Relaxed surfaces of Ga3Hf9C6SbZrIn (P3m1)

Miller indices refer to the conventional cell with roughly a = 3.3 Å, c = 36.0 Å. A slab's termination, or an adsorbate's site, needn't be the most stable one. Unless it was free, the lattice is the bulk crystal's, which may come from another functional.

A (01-15) slab (24 C, 12 Ga, 36 Hf, 4 In, 4 Sb and 4 Zr atoms), relaxed in r2SCAN with the first 38 atoms held:
84
Lattice="3.3112 0 0 -1.6556 38.7942 0 0 0 28.435" pbc="T T F"
Hf 0 29.257 11.786
Ga 1.656 31.689 11.848
Hf 1.656 5.436 12.002
Sb 0 7.938 12.036
Hf 0 16.289 12.829
In 0 21.517 12.807
Hf 1.656 24.188 12.773
Hf 1.656 34.453 12.805
Hf 0 37.112 12.776
Zr 0 10.835 12.941
Hf 1.656 13.57 12.882
C 0 25.604 13.239
Hf 1.656 27.246 13.614
Ga 1.656 1.086 13.733
Hf 0 3.5 13.801
Ga 0 19.077 13.778
C 0 28.885 13.991
C 1.656 15.574 14.142
C 1.656 36.315 14.122
C 1.656 5.001 14.233
C 0 12.672 14.268
Hf 1.656 30.317 14.451
Ga 0 32.748 14.512
Hf 0 6.496 14.667
Sb 1.656 8.997 14.701
Hf 0 25.248 15.438
Hf 1.656 38.172 15.441
Hf 0 14.63 15.547
Hf 1.656 17.349 15.494
In 1.656 22.577 15.472
Hf 0 35.513 15.47
Zr 1.656 11.894 15.606
C 1.656 26.664 15.904
Hf 0 28.306 16.279
Ga 0 2.146 16.397
Ga 1.656 20.137 16.442
Hf 1.656 4.56 16.466
C 1.656 29.945 16.656
Hf 0 14.443 7.853
C 1.655 13.496 8.824
Ga 0 17.563 9.336
In 1.656 20.514 9.96
Hf 0 12.621 10.343
Hf 1.656 15.362 10.253
Hf 0 23.187 10.257
Hf 1.656 36.185 10.348
C 1.656 24.577 10.516
Hf 0 26.212 11.071
Ga 0 0.149 11.172
Hf 1.656 2.478 11.242
C 1.656 27.824 11.325
C 0 35.284 11.384
C 0 3.936 11.521
C 0 14.49 11.528
Ga 1.656 18.27 11.531
C 1.656 11.638 11.6
C 0 16.574 16.802
C 0 37.387 16.764
C 0 6.102 16.889
C 1.655 13.723 16.963
Hf 0 31.411 17.066
Ga 1.656 33.819 17.218
Hf 1.655 7.598 17.29
Sb 0 10.156 17.485
Hf 1.655 15.627 18.087
In 0 23.648 18.094
Hf 1.656 26.325 18.113
Hf 1.655 36.506 18.08
Hf 1.656 0.385 18.169
Zr 0 12.893 18.351
C 0 27.734 18.563
Hf 1.656 29.358 18.804
Ga 1.651 3.181 18.901
Hf -0.001 5.729 19.098
C 0 30.959 19.328
C 1.655 38.303 19.549
C 1.654 7.228 19.631
C 0 14.898 19.648
Hf 1.656 32.353 19.669
Ga 0 34.675 19.666
Hf -0.001 8.703 19.859
Hf 0 37.368 20.562
Sb 1.655 11.31 20.761
Zr 1.655 14.169 20.839

A (10-15) slab (24 C, 12 Ga, 36 Hf, 4 In, 4 Sb and 4 Zr atoms), relaxed in r2SCAN with the first 38 atoms held:
84
Lattice="3.3112 0 0 1.6556 38.7942 0 0 0 28.4219" pbc="T T F"
Sb 1.656 1.932 11.79
Zr 3.311 4.476 11.773
Hf 1.656 28.094 11.909
Ga 3.311 25.683 11.979
Ga 3.311 12.012 12.713
Hf 1.656 35.228 12.689
Hf 3.311 37.872 12.712
Hf 1.656 9.577 12.773
Hf 3.311 17.476 12.829
Hf 1.656 20.181 12.876
Hf 3.311 22.898 12.928
C 3.311 8.156 13.237
Hf 1.656 6.505 13.609
Ga 1.656 32.461 13.646
In 3.311 14.451 13.683
Hf 3.311 30.046 13.714
C 3.311 4.9 13.999
C 3.311 36.023 14.034
C 1.656 18.185 14.14
C 1.656 28.543 14.145
C 3.311 21.113 14.276
Zr 1.656 3.416 14.437
Sb 3.311 0.872 14.454
Ga 1.656 24.623 14.643
Hf 3.311 27.034 14.573
Hf 3.311 8.517 15.438
Ga 1.656 10.952 15.378
Hf 3.311 34.169 15.354
Hf 1.656 36.812 15.376
Hf 1.656 16.416 15.494
Hf 3.311 19.121 15.541
Hf 1.656 21.838 15.593
C 1.656 7.096 15.901
Hf 3.311 5.445 16.273
In 1.656 13.391 16.348
Ga 3.311 31.401 16.311
Hf 1.656 28.987 16.379
C 1.656 3.84 16.664
Hf 3.311 19.568 7.78
C 1.656 20.438 8.832
Hf 1.656 18.505 10.148
Hf 3.311 10.548 10.256
Hf 3.311 36.166 10.262
Hf 3.311 21.187 10.358
C 1.656 9.159 10.544
Ga 1.656 12.886 10.497
In 1.656 15.491 11.046
Hf 3.311 7.535 11.073
Ga 3.311 33.394 11.109
Hf 1.656 31.064 11.172
C 1.656 5.949 11.319
C 1.656 37.095 11.308
C 3.311 29.598 11.436
C 3.311 19.258 11.491
C 1.656 22.125 11.639
C 1.656 34.988 16.735
C 3.311 17.158 16.795
C 3.311 27.477 16.78
C 1.656 20.034 16.906
Zr 3.311 2.308 17.05
Hf 1.656 25.967 17.185
Ga 3.311 23.539 17.332
Sb 3.311 38.544 17.257
Ga 3.311 9.719 18.003
Hf 1.656 33.147 18.035
Hf 1.656 7.355 18.126
Hf 1.656 18.141 18.075
Hf 3.311 35.837 18.096
Hf 3.311 20.834 18.235
In 3.311 12.285 18.528
C 3.311 5.955 18.585
Hf 1.656 4.312 18.835
Ga 1.656 30.429 18.792
Hf 3.311 27.934 18.963
C 3.311 2.712 19.392
C 3.311 33.975 19.445
C 1.656 26.437 19.465
C 3.311 18.939 19.621
Zr 1.656 1.253 19.656
Hf 3.311 24.972 19.756
Ga 1.656 22.63 19.874
Sb 1.656 37.402 20.474
Hf 1.656 19.818 20.644
Hf 1.656 34.626 20.664

A (10-16) slab (24 C, 12 Ga, 36 Hf, 4 In, 4 Sb and 4 Zr atoms), relaxed in r2SCAN with the first 48 atoms held:
84
Lattice="3.3112 0 0 0 39.943 0 0 0 29.1832" pbc="T T F"
C 1.656 21.192 11.774
Hf 1.656 30.143 11.81
Ga 0 32.557 11.903
Hf 1.656 8.547 12.093
C 0 28.614 12.139
Ga 0 10.98 12.196
Ga 0 24.67 12.375
C 0 7.098 12.461
Hf 1.656 27.08 12.466
C 1.656 36.085 12.528
Hf 1.656 5.425 12.722
Hf 0 16.424 12.676
Hf 1.656 19.12 12.903
C 0 3.798 13.004
Hf 0 21.827 13.136
Sb 0 39.692 13.19
Zr 1.656 2.288 13.343
In 0 13.349 13.326
Hf 1.656 34.147 13.721
Hf 0 36.782 13.919
C 1.656 17.044 14.031
C 0 19.957 14.362
Hf 0 28.908 14.398
Ga 1.656 31.322 14.491
Hf 0 7.312 14.681
C 1.656 27.379 14.727
Ga 1.656 9.745 14.783
C 1.656 5.862 15.049
Ga 1.656 23.434 14.963
Hf 0 25.845 15.054
C 0 34.85 15.116
Hf 0 4.19 15.31
Hf 1.656 15.189 15.264
Hf 0 17.885 15.491
C 1.656 2.563 15.592
Hf 1.656 20.592 15.724
Sb 1.656 38.457 15.778
Zr 0 1.053 15.931
In 1.656 12.114 15.914
Hf 0 32.911 16.308
Hf 1.656 35.547 16.507
C 0 15.809 16.619
C 1.656 18.721 16.95
Hf 1.656 27.673 16.985
Ga 0 30.087 17.078
Hf 1.656 6.076 17.269
C 0 26.143 17.315
Ga 0 8.51 17.371
Hf 0 18.852 7.751
In 0 15.788 8.126
C 1.656 19.623 8.857
Hf 1.656 17.65 10.096
Hf 0 20.301 10.453
In 1.656 14.638 10.704
Hf 0 35.308 11.347
C 0 18.318 11.484
C 0 4.603 17.615
Ga 0 22.174 17.571
Hf 1.656 24.609 17.592
C 1.656 33.64 17.74
Hf 1.656 2.943 17.872
Hf 1.656 16.728 17.957
C 0 1.315 18.186
Hf 0 19.411 18.31
Sb 0 37.16 18.513
Zr 1.656 39.723 18.477
Hf 1.656 31.717 18.918
Hf 0 34.4 19.153
Hf 0 26.444 19.512
Ga 1.656 28.95 19.492
C 0 17.427 19.556
Ga 1.656 7.318 19.744
Hf 0 4.82 19.845
C 1.656 24.912 19.901
Ga 1.656 21.083 20.075
Hf 0 23.429 20.09
C 1.656 3.388 20.211
Hf 0 1.702 20.373
C 0 32.457 20.379
Hf 1.656 18.219 20.647
C 1.656 0.074 20.836
Zr 0 38.537 21.004
Hf 1.656 33.04 21.632
Sb 1.656 35.823 21.631

A (01-15) slab (24 C, 12 Ga, 36 Hf, 4 In, 4 Sb and 4 Zr atoms), relaxed in r2SCAN with the first 38 atoms held:
84
Lattice="3.3112 0 0 -1.6556 38.7942 0 0 0 28.4569" pbc="T T F"
Hf 1.656 28.197 11.808
Ga 0 30.629 11.869
Hf 0 4.377 12.024
Sb 1.656 6.878 12.058
In 1.656 20.457 12.829
Hf 0 23.128 12.795
Hf 0 33.393 12.827
Hf 1.656 36.052 12.798
Hf 0 12.51 12.904
Hf 1.656 15.23 12.851
Zr 1.656 9.775 12.963
C 1.656 24.544 13.261
Hf 0 26.186 13.636
Ga 0 0.026 13.755
Hf 1.656 2.44 13.823
Ga 1.656 18.017 13.799
C 1.656 27.825 14.013
C 0 35.255 14.144
C 0 14.515 14.164
C 0 3.942 14.255
C 1.656 11.612 14.29
Hf 0 29.257 14.472
Ga 1.656 31.689 14.534
Hf 1.656 5.436 14.689
Sb 0 7.938 14.723
Hf 0 16.289 15.515
In 0 21.517 15.494
Hf 1.656 24.188 15.46
Hf 1.656 34.453 15.492
Hf 0 37.112 15.463
Zr 0 10.835 15.628
Hf 1.656 13.57 15.568
C 0 25.604 15.925
Hf 1.656 27.246 16.301
Ga 1.656 1.086 16.419
Hf 0 3.5 16.488
Ga 0 19.077 16.464
C 0 28.885 16.678
Hf 1.656 13.09 7.765
In 1.656 18.409 7.922
Ga 1.656 15.801 8.548
C 0 12.274 8.828
Hf 0 14.167 10.209
In 0 19.565 10.233
Hf 1.656 22.178 10.238
Hf 1.656 11.486 10.383
Hf 0 35.125 10.37
C 0 23.544 10.538
Ga 0 16.952 10.968
Hf 1.656 25.169 11.102
Ga 0 37.882 11.191
Hf 0 1.417 11.265
C 0 26.771 11.345
C 1.656 34.227 11.406
C 1.656 2.876 11.543
C 1.656 13.407 11.536
C 0 10.544 11.635
C 1.656 15.518 16.826
C 1.656 36.327 16.785
C 1.656 5.043 16.911
C 0 12.662 16.982
Hf 1.656 30.35 17.09
Ga 0 32.756 17.24
Hf 0 6.539 17.311
Sb 1.656 9.096 17.504
Hf 0 14.565 18.103
Hf 0 25.27 18.089
Hf 0 35.443 18.1
Hf 1.656 38.117 18.192
Zr 1.656 11.833 18.367
C 1.656 26.641 18.572
Hf 0 28.3 18.824
Ga 0 2.12 18.922
Hf 1.656 4.669 19.119
C 1.656 29.879 19.356
C 0 37.239 19.571
C 0 6.167 19.652
C 1.656 13.836 19.67
Hf 0 31.281 19.693
Ga 1.656 33.604 19.684
Hf 1.656 7.644 19.879
Hf 1.656 36.298 20.581
Sb 0 10.246 20.775
Zr 0 13.108 20.861
